Relaxed surfaces of NiAlAu2 (P4mm)

Miller indices refer to the conventional cell with roughly a = 2.9 Å, c = 6.9 Å. A slab's termination, or an adsorbate's site, needn't be the most stable one. Unless it was free, the lattice is the bulk crystal's, which may come from another functional.

A (001) slab (2 Al, 4 Au and 2 Ni atoms), relaxed in r2SCAN with the first 4 atoms held:
8
Lattice="2.9935 0 0 0 2.9935 0 0 0 25.3047" pbc="T T F"
Al 1.497 1.497 9.953
Au 0 0 11.627
Au 1.497 1.497 13.678
Ni 0 0 15.332
Au 1.497 1.497 7.142
Ni 0 0 8.751
Al 1.497 1.497 16.596
Au 0 0 18.233
